Relaxed structures from a DFT study of a free-standing (211) film of 4 cation layers cut from antipolar orthorhombic (Pbca) ZrO2; indexed on a 10.1 × 5.3 × 5.1 Å cell, bare

They can include metastable forms, forms that only their symmetry keeps from distorting, and reference structures, such as a clean host or a free molecule. Many lattices were held, and may come from another functional. Learned potentials proposed many of the starting structures, and made any amorphous part.

A film (64 O and 32 Zr atoms), relaxed in r2SCAN+rVV10:
96
Lattice="7.3182 0 0 0.2508 12.4445 0 0 0 25.2" pbc="T T F"
O 5.182 8.375 6.977
O 4.286 3.338 7.208
O 2.396 9.648 7.185
O 3.273 6.156 7.252
O 7.077 0.17 7.381
O 7 5.926 7.409
O 3.594 12.38 7.479
O 1.405 3.202 7.875
O 7.055 10.134 7.911
Zr 4.968 5.073 7.978
Zr 1.609 11.277 7.982
Zr 6.779 8.005 8.085
Zr 3.522 8.275 8.086
Zr 3.286 1.891 8.184
Zr 1.589 5.329 8.156
Zr 5.524 11.521 8.233
Zr 7.17 1.921 8.468
O 1.555 7.421 8.703
O 5.168 1.163 8.791
O 1.531 0.863 9.081
O 6.169 3.784 9.135
O 5.267 6.958 9.097
O 4.341 10.084 9.097
O 3.33 4.826 9.393
O 1.651 10.616 9.883
O 0.729 5.466 10.109
O 7.043 8.452 10.179
O 6.263 11.713 10.163
O 3.432 2.25 10.28
O 3.411 8.101 10.396
O 7.072 1.888 10.568
Zr 1.504 7.302 10.871
O 3.6 12.25 10.936
Zr 5.064 1.02 11.021
Zr 3.414 10.204 11.039
Zr 6.924 4.035 11.078
Zr 5.385 7.428 11.138
Zr 1.694 1.153 11.212
Zr 3.523 4.158 11.289
Zr 7.335 10.35 11.28
O 5.251 5.381 11.367
O 1.551 3.275 11.678
O 5.391 9.576 11.757
O 5.198 2.929 11.969
O 1.747 9.2 11.993
O 2.538 5.948 12.056
O 0.85 12.129 12.109
O 7.147 7.097 12.301
O 5.216 0.243 12.898
O 2.508 1.394 13.143
O 4.447 7.659 13.09
O 7.163 4.411 13.231
O 3.55 10.587 13.207
O 7.224 10.211 13.442
O 3.493 4.068 13.523
O 7.111 1.96 13.831
Zr 1.52 3.181 13.911
Zr 5.281 9.439 13.918
Zr 3.351 6.193 13.987
Zr 5.437 3.308 14.122
Zr 7.229 12.359 14.062
Zr 7.298 6.32 14.178
Zr 1.884 9.583 14.161
Zr 3.541 0.04 14.329
O 1.695 7.536 14.264
O 5.291 5.454 14.632
O 1.885 11.685 14.803
O 1.611 5.09 14.92
O 6.35 8.073 15.035
O 5.571 11.334 15.021
O 4.316 1.875 15.091
O 3.645 9.168 15.315
O 1.714 2.509 15.805
O 7.096 0.382 16.103
O 6.194 3.556 16.064
O 3.512 6.475 16.119
O 0.954 9.703 16.101
O 7.193 6.178 16.408
O 3.74 12.363 16.497
Zr 5.192 5.416 16.733
Zr 3.454 2.009 17.044
Zr 1.756 5.452 17.014
Zr 7.086 8.266 16.965
Zr 1.772 11.511 17.114
Zr 5.834 11.778 17.115
Zr 0.075 2.263 17.221
Zr 3.682 8.507 17.216
O 3.639 4.136 17.324
O 5.557 9.651 17.288
O 1.7 7.406 17.72
O 5.362 1.412 17.791
O 5.283 7.17 17.817
O 1.771 1.182 17.948
O 0.759 4 17.989
O 2.898 10.136 18.014
O 7.431 11.41 18.223
